Relaxed structures: amorphous Sb36Te42Se22

A learned potential made each cell by melting and quenching, and DFT then relaxed it at 0 K.

A cell of the glass, with its volume free (36 Sb, 22 Se and 42 Te atoms), relaxed in r2SCAN+rVV10:
100
Lattice="14.999 0 0 0 14.999 0 0 0 14.999" pbc="T T T"
Te 0.271 4.628 0.18
Sb 8.764 6.916 0.263
Sb 4.465 9.413 0.634
Te 14.537 8.954 0.687
Sb 10.211 10.373 0.82
Te 5.57 5.063 1.118
Te 14.431 0.397 1.245
Sb 9.385 2.734 1.267
Sb 12.639 6.875 1.37
Te 3.663 1.945 1.701
Te 11.949 12.42 1.792
Sb 1.632 6.92 1.874
Sb 13.75 3.073 2.059
Se 7.995 11.264 2.069
Se 10.204 5.09 2.383
Sb 9.152 13.69 2.685
Se 3.052 9.162 2.827
Te 3.204 12.891 2.864
Te 11.178 8.728 3.033
Se 7.077 7.778 3.087
Se 10.7 1.236 3.161
Te 6.798 3.609 3.269
Te 6.464 14.723 3.278
Sb 1.789 0.661 3.415
Te 0.822 11.609 3.563
Te 3.451 5.288 3.715
Te 14.568 7.224 3.877
Se 0.564 3.022 4.028
Sb 8.386 5.772 4.243
Sb 8.544 9.954 4.532
Sb 4.786 7.696 4.736
Te 14.446 13.641 4.838
Se 12.334 4.067 5.023
Sb 10.008 2.811 5.152
Sb 4.266 13.52 5.45
Se 3.194 0.914 5.611
Te 9.959 12.423 5.599
Te 7.283 0.873 5.695
Sb 1.201 5.782 5.775
Sb 13.545 2.029 6.023
Te 6.177 10.344 6.121
Sb 5.123 3.842 6.35
Te 13.573 9.883 6.518
Se 6.279 6.159 6.574
Te 2.226 8.312 6.557
Se 2.579 11.916 6.744
Te 9.758 8.122 6.907
Sb 7.652 13.304 6.995
Te 10.946 1.346 7.365
Sb 0.256 12.84 7.524
Te 13.75 5.853 7.585
Se 3.211 4.43 8.073
Sb 11.257 10.335 8.062
Te 14.895 3.261 8.238
Sb 7.335 8.6 8.358
Te 1.325 0.319 8.618
Te 6.703 2.751 8.573
Sb 14.949 8.327 8.623
Te 9.172 3.878 8.781
Sb 4.101 6.698 9.006
Sb 4.019 10.646 9.102
Se 8.923 14.267 9.05
Te 4.929 13.365 9.46
Se 8.402 10.56 9.75
Te 12.268 8.566 10.102
Se 13.154 13.408 10.101
Sb 12.796 1.762 10.158
Te 1.384 10.879 10.234
Te 8.261 6.294 10.362
Te 1.781 6.419 10.661
Te 12.209 4.465 10.82
Sb 7.405 13.229 10.894
Te 5.719 5.688 11.186
Sb 0.441 14.255 11.173
Sb 3.916 1.517 11.389
Se 4.958 9.802 11.454
Te 10.563 0.693 11.712
Sb 9.587 9.054 11.799
Sb 13.261 11.265 11.778
Te 6.764 1.016 11.912
Se 14.597 1.561 12.068
Sb 2.215 8.753 12.307
Sb 10.231 3.362 12.523
Sb 3.921 12.072 12.552
Te 10.579 11.642 12.682
Se 3.623 3.513 13.023
Te 14.419 8.293 12.995
Se 3.11 14.862 13.219
Te 11.151 7.05 13.726
Se 14.363 12.738 13.732
Te 7.514 9.031 13.78
Se 6.1 12.434 13.983
Te 7.565 4.557 14.158
Te 3.664 7.008 14.348
Sb 1.882 2.172 14.525
Sb 6.027 14.975 14.514
Se 2.569 10.893 14.55
Sb 12.388 14.241 14.561
Se 11.565 2.98 14.759
Te 8.895 14.725 14.932

A cell of the glass, with its volume free (36 Sb, 22 Se and 42 Te atoms), relaxed in r2SCAN+rVV10:
100
Lattice="15.0951 0 0 0 15.0951 0 0 0 15.0951" pbc="T T T"
Te 1.754 8.408 0.275
Sb 1.579 1.372 0.598
Se 4.22 1.349 0.691
Sb 14.091 8.018 0.81
Sb 1.891 11.283 1.103
Te 4.76 6.418 1.32
Te 8.579 1.495 1.749
Te 1.66 3.831 1.953
Sb 6.328 4.076 1.959
Sb 10.217 3.792 2.167
Te 13.815 10.533 2.248
Te 12.304 0.669 2.474
Se 8.357 5.597 2.512
Te 5.339 13.489 2.54
Te 1.413 13.991 2.626
Sb 14.069 3.883 2.828
Te 9.387 12.838 2.833
Te 10.519 8.54 3.233
Se 6.736 9.897 3.236
Se 2.961 10.313 3.408
Se 14.486 6.33 3.692
Sb 5.567 0.932 3.804
Sb 9.814 0.338 4.081
Sb 7.085 12.23 4.435
Sb 0.318 9.545 4.463
Sb 11.27 10.973 4.476
Sb 13.989 0.143 4.651
Sb 2.753 12.608 4.695
Se 4.287 4.689 4.795
Te 10.798 3.414 4.962
Sb 8.249 8.653 4.976
Te 3.057 1.085 5.176
Se 14.407 2.733 5.197
Sb 12.277 6.656 5.666
Sb 4.91 7.082 5.715
Se 0.457 11.739 5.806
Te 7.238 0.081 5.892
Sb 1.194 5.161 5.908
Te 8.534 4.535 6.207
Se 9.279 10.687 6.234
Te 13.061 9.335 6.369
Te 11.756 14.481 6.387
Te 2.302 7.792 6.635
Sb 4.346 2.985 6.81
Se 5.835 9.643 7.17
Te 14.011 5.388 7.636
Te 5.328 12.284 7.751
Sb 8.938 2.075 7.85
Se 0.376 14.739 7.888
Se 2.197 3.787 8.036
Te 6.095 5.882 8.045
Te 10.368 6.701 8.018
Sb 13.483 13.091 8.245
Se 11.373 2.451 8.698
Sb 14.647 8.132 8.82
Te 4.418 15.047 8.79
Te 2.766 11.306 8.941
Sb 6.971 8.38 9.184
Te 8.567 14.141 9.483
Sb 3.151 6.393 9.608
Sb 1.994 13.86 9.796
Te 12.022 8.002 9.995
Te 15.008 10.923 10.079
Te 7.794 3.228 10.265
Sb 10.499 4.255 10.364
Te 12.203 14.258 10.527
Sb 6.018 13.33 10.609
Se 14.137 3.06 10.741
Se 0.913 7.071 10.925
Te 9.897 10.274 11.022
Se 3.632 4.307 11.142
Te 4.834 8.314 11.1
Sb 14.434 0.623 11.625
Se 8.8 6.639 11.555
Sb 8.925 0.641 11.784
Te 7.444 10.94 12.236
Sb 0.777 4.228 12.41
Te 3.839 11.751 12.44
Sb 6.386 6.053 12.612
Sb 1.049 9.907 12.61
Sb 12.334 5.615 13.012
Sb 11.887 11.967 12.996
Se 1.813 1.841 13.058
Te 10.945 3.136 13.098
Te 6.511 14.941 13.058
Te 13.477 9.178 13.301
Sb 9.425 8.446 13.375
Sb 4.735 2.507 13.495
Te 1.128 12.739 13.467
Te 3.607 5.289 13.701
Se 10.076 13.929 13.656
Te 13.012 0.878 14.062
Te 7.278 3.652 14.378
Se 14.279 4.92 14.572
Sb 8.372 12.244 14.672
Se 11.009 6.88 14.858
Te 6.643 7.81 14.887
Te 13.752 13.335 14.935
Se 10.514 10.719 15
Te 4.555 11.211 15.088

A cell of the glass, with its volume free (36 Sb, 22 Se and 42 Te atoms), relaxed in r2SCAN+rVV10:
100
Lattice="14.9587 0 0 0 14.9587 0 0 0 14.9587" pbc="T T T"
Se 0.524 0.297 0.089
Sb 7.263 8.971 0.193
Sb 0.389 10.539 0.487
Se 3.33 5.884 0.992
Se 13.105 11.752 1.048
Sb 5.387 4.276 1.157
Te 9.777 5.498 1.161
Te 12.206 6.984 1.561
Sb 4.397 10.881 1.563
Sb 2.292 1.437 1.667
Sb 13.766 1.482 1.821
Te 8.646 11.787 1.791
Se 0.597 3.496 1.934
Te 0.199 8.121 1.899
Te 8.292 2.279 2.025
Te 5.022 14.318 2.061
Se 11.292 14.506 2.15
Te 7.961 7.286 2.387
Te 1.935 11.942 2.492
Se 4.318 8.748 3.002
Te 10.559 10.568 3.527
Te 4.281 3.416 3.625
Sb 12.777 12.898 3.756
Sb 6.08 1.229 3.941
Sb 10.303 1.004 4.035
Se 12.206 2.901 4.023
Te 7.978 13.46 4.024
Te 0.118 14.878 3.991
Sb 1.996 9.191 4.145
Sb 0.112 5.477 4.507
Se 10.418 6.568 4.922
Te 7.207 9.334 4.863
Se 2.399 6.585 4.985
Te 6.808 5.641 5.445
Se 4.125 14.803 5.366
Sb 12.527 8.894 5.515
Te 14.443 11.018 5.877
Sb 13.91 1.503 6.016
Sb 9.587 11.787 5.971
Sb 5.787 12.993 6.04
Te 1.074 3.382 6.108
Te 8.151 3.379 6.164
Te 11.547 13.941 6.187
Te 3.303 10.9 6.326
Sb 10.891 4.453 6.413
Sb 8.705 7.585 6.664
Te 13.733 6.664 6.911
Sb 5.146 8.909 6.927
Se 7.634 14.455 7.297
Se 10.923 9.621 7.362
Te 1.114 14.921 7.576
Te 1.249 7.85 8.009
Te 4.573 2.492 8.183
Te 7.133 10.191 8.485
Te 10.882 1.791 8.667
Se 10.043 5.654 8.665
Sb 0.4 11.888 8.67
Sb 8.074 3.965 9.249
Sb 3.977 5.094 9.186
Te 4.181 13.465 9.156
Se 6.488 6.071 9.365
Se 10.01 12.624 9.573
Sb 7.353 13.15 9.56
Te 0.668 4.049 9.721
Te 14.272 9.145 9.659
Sb 14.907 1.063 9.889
Te 3.396 8.628 9.982
Te 13.409 13.279 10.171
Sb 4.373 0.999 10.616
Sb 11.803 3.912 10.593
Se 9.438 8.213 10.861
Sb 10.545 14.84 10.862
Sb 6.887 8.749 11.122
Te 7.757 0.504 11.293
Sb 4.125 11.707 11.478
Se 1.527 11.975 11.516
Se 1.89 0.755 11.606
Te 4.275 4.065 11.84
Sb 1.206 9.322 11.794
Te 9.295 4.028 12.039
Sb 10.024 10.905 12.164
Te 12.622 6.44 12.314
Sb 1.454 3.712 12.416
Se 7.37 11.11 12.393
Te 13.067 2.097 12.55
Te 13.163 9.987 12.834
Se 1.203 6.434 12.887
Sb 9.804 6.746 13.123
Sb 13.166 12.772 13.445
Sb 3.683 6.73 13.548
Se 6.997 6.98 13.505
Se 10.58 13.192 13.503
Te 4.156 13.716 13.546
Te 3.596 9.628 14.056
Te 8.068 1.246 14.373
Te 4.171 2.216 14.603
Te 11.724 3.098 14.791
Sb 13.627 5.264 14.769
Te 10.038 9.486 14.761
Sb 6.715 13.732 14.812

A cell of the glass, with its volume free (36 Sb, 22 Se and 42 Te atoms), relaxed in r2SCAN+rVV10:
100
Lattice="15.0076 0 0 0 15.0076 0 0 0 15.0076" pbc="T T T"
Sb 12.118 14.145 0.416
Sb 2.173 4.6 0.605
Se 11.395 1.607 0.905
Sb 9.544 4.552 1.035
Se 3.094 11.329 0.982
Te 8.148 7.042 1.238
Te 10.404 8.664 1.323
Te 14.091 10.884 1.433
Te 14.964 14.965 1.5
Se 3.889 0.311 1.559
Te 4.777 5.425 1.616
Te 1.543 7.562 1.748
Sb 5.396 12.999 1.678
Sb 4.277 9.092 1.803
Te 7.012 10.41 2.041
Sb 13.896 2.521 2.051
Sb 6.212 2.154 2.282
Te 12.841 5.969 2.341
Te 7.816 14.719 2.463
Sb 1.276 12.075 2.872
Te 1.599 3.368 3.072
Sb 14.236 8.377 3.219
Sb 9.621 12.122 3.416
Se 11.8 13.583 3.393
Te 8.524 3.565 3.538
Sb 10.583 1.003 3.602
Te 10.925 9.507 3.918
Sb 3.312 0.238 4.081
Se 12.904 2.057 4.46
Te 14.637 5.631 4.591
Te 1.919 9.878 4.559
Se 5.11 1.984 4.781
Te 4.836 12.881 4.827
Te 6.149 5.378 4.874
Sb 8.341 7.183 4.96
Se 14.81 12.868 5.497
Te 6.781 9.426 5.599
Sb 7.013 14.707 5.604
Te 4.512 7.45 5.821
Sb 0.161 0.386 5.944
Te 8.924 12.543 6.125
Te 12.688 6.585 6.431
Te 9.951 0.616 6.657
Te 2.119 5.929 6.718
Sb 2.173 11.838 6.675
Te 2.193 3.176 7.028
Te 10.207 3.395 7.274
Sb 14.386 8.866 7.258
Te 11.799 10.131 7.385
Sb 13.034 3.638 7.476
Se 8.915 6.708 7.509
Se 2.179 14.994 7.656
Se 3.516 9.585 7.856
Se 6.46 3.386 8.075
Se 5.753 14.587 8.062
Te 13.283 0.571 8.167
Sb 8.82 9.105 8.542
Se 0.428 11.34 8.593
Sb 5.455 11.002 8.81
Sb 6.147 5.841 8.948
Sb 4.147 2.673 9.171
Te 12.085 11.997 9.411
Se 14.819 7.865 9.596
Sb 7.675 0.21 9.654
Sb 0.564 14.698 9.721
Se 13.141 4.696 9.869
Se 10.489 8.073 10.291
Sb 1.627 9.743 10.33
Sb 10.406 4.618 10.403
Te 3.767 5.16 10.417
Te 6.54 8.884 10.352
Te 8.138 12.526 10.455
Te 1.31 2.155 10.901
Sb 3.567 14.381 11.027
Se 7.633 5.321 11.142
Te 4.154 11.648 11.273
Sb 12.855 9.885 11.401
Sb 13.194 2.353 11.511
Te 10.356 2.05 11.587
Te 5.882 0.925 11.769
Sb 10.483 13.265 11.89
Se 0.128 11.084 12.142
Sb 14.774 6.131 12.301
Sb 8.944 7.391 12.279
Te 13.549 14.649 12.705
Se 10.821 5.715 12.894
Se 2.04 7.156 12.93
Te 11.142 10.991 13.381
Se 2.614 13.961 13.403
Sb 0.96 0.973 13.687
Te 14.006 3.871 13.942
Sb 5.504 4.913 13.876
Te 13.388 7.968 13.97
Te 4.92 8.752 14.034
Te 3.709 2.706 14.052
Se 5.935 12.944 14.092
Sb 7.082 10.648 14.185
Te 9.338 14.235 14.256
Te 7.696 3.131 14.43
Sb 0.881 9.279 14.4

A cell of the glass, with its volume free (36 Sb, 22 Se and 42 Te atoms), relaxed in r2SCAN+rVV10:
100
Lattice="15.1292 0 0 0 15.1292 0 0 0 15.1292" pbc="T T T"
Te 0.667 2.627 0.566
Te 4.721 7.432 0.922
Sb 11.473 13.254 0.954
Sb 9.232 9.879 1.09
Sb 2.884 5.222 1.174
Sb 2.023 0.156 1.262
Te 3.404 12.061 1.262
Se 0.789 6.842 1.372
Te 14.733 10.738 1.435
Sb 7.941 0.254 1.502
Te 12.096 4.249 1.642
Te 10.34 7.261 1.813
Se 11.271 10.98 2.294
Sb 14.005 2.52 2.784
Te 6.25 2.732 2.796
Te 6.55 13.413 2.993
Te 14.5 12.952 3.067
Te 10.185 0.278 3.194
Sb 13.046 6.418 3.155
Te 7.457 9.681 3.308
Se 15.081 4.614 3.966
Te 4.093 1.555 4.077
Sb 0.928 10.83 4.36
Sb 9.438 7.353 4.515
Se 9.52 3.833 4.582
Sb 9.176 11.866 4.578
Se 13.935 9.295 4.666
Sb 6.319 5.403 4.79
Se 3.368 8.864 4.809
Te 3.44 5.241 4.888
Sb 8.246 1.614 5.057
Te 3.521 12.898 5.412
Se 11.796 6.244 5.473
Sb 5.89 14.502 5.632
Te 12.007 12.945 5.795
Se 1.315 1.765 5.863
Te 12.814 1.862 5.993
Sb 5.11 10.568 5.953
Te 10.121 9.587 6.163
Sb 14.859 3.692 6.498
Se 6.559 3.573 6.606
Sb 3.833 2.864 6.67
Se 6.597 7.377 6.683
Sb 10.794 3.605 6.845
Sb 12.933 10.421 6.788
Sb 3.372 7.375 6.957
Se 0.634 10.985 7.02
Te 7.647 12.519 6.958
Se 9.583 1.232 7.344
Se 0.821 7.094 7.344
Te 0.132 14.682 7.982
Sb 2.354 12.368 8.446
Sb 10.847 13.538 8.43
Te 4.534 0.289 8.534
Te 4.21 10.079 8.591
Sb 6.825 5.761 8.753
Te 1.007 1.928 9.238
Te 10.089 6.324 9.286
Te 13.503 13.237 9.602
Sb 7.058 15.104 9.727
Te 7.678 2.737 9.795
Te 4.085 4.935 9.758
Te 11.118 10.979 9.807
Sb 1.201 7.5 9.927
Se 14.552 9.401 10.047
Sb 8.677 8.843 10.134
Te 14.307 5.531 10.281
Te 12.133 2.559 10.426
Se 6.39 7.613 10.604
Te 1.041 11.226 10.832
Te 7.128 11.369 11.246
Sb 9.946 4.265 11.397
Te 9.937 14.552 11.377
Sb 5.662 3.58 11.679
Te 0.604 1.522 11.917
Sb 12.125 7.62 11.858
Sb 3.934 0.716 12.151
Te 3.449 13.043 12.205
Sb 12.641 14.895 12.223
Se 6.501 0.129 12.292
Sb 9.879 11.804 12.295
Sb 13.725 3.647 12.523
Se 9.673 8.711 12.564
Te 7.332 5.698 12.774
Se 1.769 8.477 13.146
Se 11.443 5.52 13.24
Sb 4.054 7.174 13.328
Te 6.103 10.223 13.568
Te 12.729 12.296 13.618
Te 9.333 1.881 13.719
Se 2.87 4.84 13.704
Sb 0.084 6.691 14.002
Se 13.319 8.49 14.1
Sb 5.249 12.858 14.403
Te 12.054 1.625 14.527
Sb 1.325 11.783 14.509
Se 0.428 14.245 14.658
Te 4.311 1.095 14.958
Te 7.988 3.974 14.977
Te 8.808 12.962 15.113
